Relaxed surfaces of CdHf2NiO7 (Cmcm)

Miller indices refer to the conventional cell with roughly a = 9.7 Å, b = 7.2 Å, c = 6.8 Å. A slab's termination, or an adsorbate's site, needn't be the most stable one. Unless it was free, the lattice is the bulk crystal's, which may come from another functional.

A (101) slab (8 Cd, 16 Hf, 8 Ni and 56 O atoms), relaxed in r2SCAN:
88
Lattice="7.2587 0 0 0 11.8348 0 0 0 26.1961" pbc="T T F"
O 3.065 0.625 7.637
O 4.932 2.956 8.017
O 6.06 9.012 8.014
O 3.524 5.755 8.259
O 0.054 11.734 8.337
O 1.403 9.11 8.398
O 2.255 3.115 8.457
Cd 7.008 2.057 8.6
Hf 1.987 11.181 8.735
O 7.063 4.387 8.807
Cd 3.428 7.95 8.806
Ni 3.587 1.911 8.866
Hf 1.756 4.934 8.896
Ni 0.014 8.058 8.949
Hf 5.09 4.726 9.079
Hf 5.76 10.668 9.163
O 3.781 10.119 9.304
O 5.891 6.79 9.434
O 4.959 0.785 9.466
O 1.307 6.909 9.741
O 2.344 1.024 9.914
O 4.31 2.995 10.314
O 6.573 8.916 10.358
O 2.301 4.848 10.789
O 1.359 10.831 10.79
O 7.157 1.924 11.065
O 4.968 5.157 11.127
O 3.688 7.712 11.13
O 6.033 11.145 11.17
Hf 5.21 1.272 11.488
Hf 5.644 7.207 11.506
Cd 3.502 9.919 11.626
Ni 3.649 3.959 11.735
Ni 0.052 9.916 11.742
Hf 1.562 0.865 11.821
Cd 7.075 4.014 11.76
Hf 2.01 6.726 11.819
O 3.541 0.265 12.227
O 0.07 6.188 12.213
O 2.364 2.77 12.308
O 1.34 8.713 12.286
O 4.941 3.057 12.671
O 5.973 8.98 12.663
O 2.903 5.017 13.079
O 0.727 10.9 13.117
O 5.947 1.026 13.525
O 4.915 6.937 13.533
O 1.266 1.312 13.888
O 2.289 7.204 13.91
O 0.089 3.817 13.97
O 3.56 9.729 13.983
Cd 3.813 0.068 14.436
Hf 2.067 3.217 14.376
Hf 1.62 9.191 14.377
Ni 7.239 0.123 14.461
Ni 3.577 6.001 14.454
Cd 0.127 5.998 14.57
Hf 5.678 2.81 14.708
Hf 5.244 8.71 14.69
O 4.855 4.772 15.027
O 3.731 2.159 15.131
O 7.2 8.205 15.066
O 5.92 10.76 15.069
O 2.27 5.086 15.406
O 1.329 11.069 15.407
O 4.315 7.001 15.838
O 6.578 1.087 15.882
O 1.285 3.058 16.282
O 2.323 9.008 16.456
O 5.929 3.297 16.731
O 4.997 9.127 16.762
O 7.107 5.798 16.892
Hf 5.129 5.249 17.034
Hf 5.798 11.191 17.118
Ni 3.616 7.859 17.247
Ni 0.043 2.171 17.33
Hf 1.873 10.983 17.3
Cd 0.201 7.967 17.39
O 3.825 11.53 17.389
Hf 1.642 4.736 17.461
Cd 3.88 2.025 17.596
O 1.374 0.968 17.739
O 2.227 6.807 17.798
O 3.576 4.183 17.86
O 0.105 10.162 17.937
O 5.956 1.126 18.179
O 4.828 6.905 18.182
O 0.564 3.457 18.559

A (001) slab (8 Cd, 16 Hf, 8 Ni and 56 O atoms), relaxed in r2SCAN:
88
Lattice="7.2587 0 0 0 9.6293 0 0 0 28.7604" pbc="T T F"
O 2.398 1.296 7.425
O 2.398 8.333 7.425
Cd 6.863 0 7.646
Ni 3.67 0 7.681
O 5.038 1.317 7.817
O 5.038 8.312 7.817
O 6.402 4.815 9.097
O 0.102 1.615 9.151
Hf 5.556 2.752 9.243
O 3.647 3.313 9.218
O 3.647 6.316 9.218
Hf 5.556 6.877 9.243
O 0.102 8.014 9.151
O 2.976 0 9.313
Hf 2.1 2.019 9.287
Hf 2.1 7.611 9.287
O 4.998 1.304 10.739
O 1.278 3.509 10.666
O 1.278 6.12 10.666
O 4.998 8.325 10.739
Cd 3.42 4.815 10.85
Cd 7.102 0 10.879
Ni 7.18 4.815 10.88
Ni 3.69 0 11.007
O 2.364 1.289 11.221
O 5.916 3.507 11.184
O 5.916 6.122 11.184
O 2.364 8.341 11.221
O 7.166 1.458 12.638
Hf 1.561 2.695 12.637
O 0.677 4.815 12.623
Hf 1.561 6.934 12.637
O 7.166 8.171 12.638
O 4.357 0 12.697
Hf 5.208 2.169 12.689
O 3.515 3.352 12.652
O 3.515 6.277 12.652
Hf 5.208 7.46 12.689
O 5.966 3.5 14.133
O 5.966 6.129 14.133
O 2.308 1.304 14.168
O 2.308 8.325 14.168
Cd 0.103 0 14.363
Ni 3.621 0 14.402
Ni 0.009 4.815 14.358
Cd 3.526 4.815 14.397
O 4.922 1.314 14.628
O 1.321 3.511 14.592
O 1.321 6.119 14.592
O 4.922 8.315 14.628
O 2.953 0 16.137
O 0.115 1.462 16.108
Hf 2.069 2.119 16.124
Hf 5.68 2.645 16.071
O 3.722 3.356 16.122
O 6.531 4.815 16.063
O 3.722 6.273 16.122
Hf 5.68 6.984 16.071
Hf 2.069 7.51 16.124
O 0.115 8.167 16.108
O 1.266 3.526 17.539
O 1.266 6.103 17.539
O 4.972 1.307 17.576
O 4.972 8.322 17.576
Ni 7.198 4.815 17.753
Cd 0.209 0 17.911
Ni 3.708 0 17.881
Cd 3.786 4.815 17.881
O 5.89 3.511 18.022
O 5.89 6.119 18.022
O 2.351 1.305 18.094
O 2.351 8.324 18.094
O 0.654 4.815 19.448
O 7.241 1.501 19.542
Hf 5.332 2.063 19.517
Hf 1.53 2.796 19.474
Hf 1.53 6.833 19.474
Hf 5.332 7.567 19.517
O 7.241 8.128 19.542
O 3.528 3.2 19.61
O 3.528 6.43 19.61
O 4.486 0 19.664
O 5.85 3.497 20.943
O 5.85 6.132 20.943
Cd 4.025 4.815 21.114
Ni 7.218 4.815 21.08
O 1.231 3.518 21.336
O 1.231 6.111 21.336

A (101) slab (12 Cd, 24 Hf, 12 Ni and 84 O atoms), relaxed in r2SCAN with the first 46 atoms held:
132
Lattice="7.2587 0 0 0 11.8348 0 0 0 31.7942" pbc="T T F"
O 2.93 5 13.098
O 0.699 10.917 13.098
O 5.947 1.011 13.55
O 4.941 6.928 13.55
O 1.312 1.28 13.927
O 2.317 7.197 13.927
O 0.093 3.804 13.953
O 3.536 9.721 13.953
Hf 2.047 3.267 14.336
Hf 1.582 9.184 14.336
Ni 0 0.082 14.498
Cd 3.629 0.082 14.498
Cd 0 6 14.498
Ni 3.629 6 14.498
Hf 5.677 2.815 14.659
Hf 5.211 8.733 14.659
O 3.722 2.278 15.043
O 7.166 8.196 15.043
O 4.941 4.802 15.068
O 5.947 10.719 15.068
O 2.317 5.072 15.446
O 1.312 10.989 15.446
O 6.56 1.082 15.897
O 4.329 7 15.897
O 1.312 3.01 16.349
O 2.317 8.928 16.349
O 5.947 3.28 16.726
O 4.941 9.197 16.726
O 7.166 5.804 16.752
O 3.722 11.721 16.752
Hf 5.211 5.267 17.135
Hf 5.677 11.184 17.135
Ni 0 2.082 17.297
Cd 3.629 2.082 17.297
Cd 0 8 17.297
Ni 3.629 8 17.297
Hf 1.582 4.815 17.458
Hf 2.047 10.733 17.458
O 3.536 4.278 17.842
O 0.093 10.196 17.842
O 1.312 0.885 17.868
O 2.317 6.802 17.868
O 5.947 1.154 18.245
O 4.941 7.071 18.245
O 0.699 3.082 18.696
O 2.93 9 18.696
O 3.066 0.622 7.645
O 4.931 2.951 8.013
O 6.062 9.012 8.003
O 3.52 5.752 8.259
O 0.051 11.73 8.337
O 1.399 9.112 8.392
O 2.262 3.119 8.474
Cd 6.994 2.045 8.617
Hf 1.985 11.181 8.74
Cd 3.403 7.944 8.814
Ni 3.588 1.907 8.877
O 7.063 4.362 8.872
Hf 1.755 4.936 8.908
Ni 0.015 8.057 8.942
Hf 5.08 4.714 9.076
Hf 5.751 10.665 9.152
O 3.776 10.111 9.308
O 5.893 6.784 9.424
O 4.958 0.782 9.478
O 1.31 6.91 9.732
O 2.347 1.018 9.926
O 4.312 2.991 10.314
O 6.566 8.914 10.346
O 2.302 4.854 10.802
O 1.351 10.829 10.793
O 7.157 1.904 11.08
O 4.958 5.16 11.12
O 3.686 7.707 11.136
O 6.017 11.133 11.163
Hf 5.205 1.258 11.517
Hf 5.64 7.198 11.489
Cd 3.526 9.927 11.633
Ni 3.651 3.959 11.731
Cd 7.092 4.008 11.705
Ni 0.032 9.912 11.73
Hf 1.559 0.859 11.835
Hf 2.025 6.725 11.854
O 0.072 6.172 12.19
O 3.536 0.27 12.251
O 2.361 2.772 12.303
O 1.317 8.697 12.268
O 5.954 8.974 12.641
O 4.964 3.069 12.651
O 5.924 5.013 19.143
O 4.934 10.943 19.153
O 1.269 5.31 19.491
O 0.093 7.812 19.544
O 2.312 11.219 19.526
O 3.558 1.91 19.604
Hf 1.604 1.357 19.94
Hf 2.07 7.223 19.959
Cd 3.796 4.074 20.089
Ni 7.237 4.123 20.063
Ni 3.598 10.005 20.064
Cd 0.103 9.99 20.161
Hf 5.248 0.884 20.306
Hf 5.683 6.824 20.278
O 4.871 8.784 20.631
O 7.202 0.375 20.658
O 5.93 2.922 20.674
O 3.731 6.178 20.714
O 1.327 3.228 20.993
O 2.278 9.088 21.001
O 4.322 11.003 21.449
O 6.576 5.091 21.48
O 1.283 7.064 21.868
O 2.32 1.172 22.063
O 5.93 7.3 22.316
O 4.995 1.298 22.37
O 7.112 9.806 22.486
Hf 5.137 9.252 22.642
Hf 5.808 3.368 22.718
Ni 3.614 0.025 22.853
Hf 1.875 3.146 22.886
O 3.825 3.72 22.922
Ni 0.041 6.175 22.918
Cd 0.226 0.138 22.98
Hf 1.644 8.736 23.054
Cd 3.894 6.037 23.177
O 1.367 4.963 23.32
O 2.231 10.805 23.402
O 0.109 2.33 23.535
O 3.578 8.186 23.457
O 5.957 5.131 23.781
O 4.826 10.904 23.791
O 0.563 7.46 24.149
